Relaxed crystal structures

Co5Pt (P-62m), relaxed in r2SCAN:
{"group": "P-62m", "cell": {"a": 4.431, "c": 4.075}, "sites": [["Pt", "1a", 0, 0, 0], ["Co", "2c", "1/3", "2/3", 0], ["Co", "3g", 0.3466, 0, 0.5]]}

Co5Pd (P-62m), relaxed in r2SCAN:
{"group": "P-62m", "cell": {"a": 4.42, "c": 4.067}, "sites": [["Pd", "1a", 0, 0, 0], ["Co", "2c", "1/3", "2/3", 0], ["Co", "3g", 0.3494, 0, 0.5]]}

Co5N (I4/m), relaxed in r2SCAN:
{"group": "I4/m", "cell": {"a": 5.746, "c": 3.669}, "sites": [["N", "2a", 0, 0, 0], ["Co", "2b", 0, 0, 0.5], ["Co", "8h", 0.3146, 0.0972, 0]]}

Co5Zn (P-3m1), relaxed in r2SCAN:
{"group": "P-3m1", "cell": {"a": 3.994, "c": 4.901}, "sites": [["Zn", "1a", 0, 0, 0], ["Co", "1b", 0, 0, 0.5], ["Co", "2d", "1/3", "2/3", 0.1781], ["Co", "2d", "1/3", "2/3", 0.6726]]}

Co5Ni (P-3m1), relaxed in r2SCAN:
{"group": "P-3m1", "cell": {"a": 3.949, "c": 4.841}, "sites": [["Ni", "1a", 0, 0, 0], ["Co", "1b", 0, 0, 0.5], ["Co", "2d", "1/3", "2/3", 0.1801], ["Co", "2d", "1/3", "2/3", 0.6806]]}

Co5Pd (P4/mmm), relaxed in r2SCAN:
{"group": "P4/mmm", "cell": {"a": 2.817, "c": 8.877}, "sites": [["Pd", "1a", 0, 0, 0], ["Co", "2h", 0.5, 0.5, 0.1931], ["Co", "2g", 0, 0, 0.3402], ["Co", "1d", 0.5, 0.5, 0.5]]}

Co5Pt (P4/mmm), relaxed in r2SCAN:
{"group": "P4/mmm", "cell": {"a": 2.771, "c": 9.156}, "sites": [["Pt", "1a", 0, 0, 0], ["Co", "2h", 0.5, 0.5, 0.1942], ["Co", "2g", 0, 0, 0.3448], ["Co", "1d", 0.5, 0.5, 0.5]]}

Co5Pd (P-3m1), relaxed in r2SCAN:
{"group": "P-3m1", "cell": {"a": 2.551, "c": 12.374}, "sites": [["Pd", "1a", 0, 0, 0], ["Co", "2d", "1/3", "2/3", 0.1789], ["Co", "2d", "1/3", "2/3", 0.6625], ["Co", "1b", 0, 0, 0.5]]}

Co5Pd (P4/nmm), relaxed in r2SCAN:
{"group": "P4/nmm", "origin": 2, "cell": {"a": 2.795, "c": 17.937}, "sites": [["Pd", "2c", 0.25, 0.25, 0.0558], ["Co", "2c", 0.25, 0.25, 0.8498], ["Co", "2c", 0.25, 0.25, 0.225], ["Co", "2c", 0.25, 0.25, 0.6955], ["Co", "2c", 0.25, 0.25, 0.3826], ["Co", "2c", 0.25, 0.25, 0.5393]]}

Co5Au (P4/nmm), relaxed in r2SCAN:
{"group": "P4/nmm", "origin": 2, "cell": {"a": 2.817, "c": 18.321}, "sites": [["Au", "2c", 0.25, 0.25, 0.06], ["Co", "2c", 0.25, 0.25, 0.8388], ["Co", "2c", 0.25, 0.25, 0.2329], ["Co", "2c", 0.25, 0.25, 0.6896], ["Co", "2c", 0.25, 0.25, 0.3862], ["Co", "2c", 0.25, 0.25, 0.5381]]}
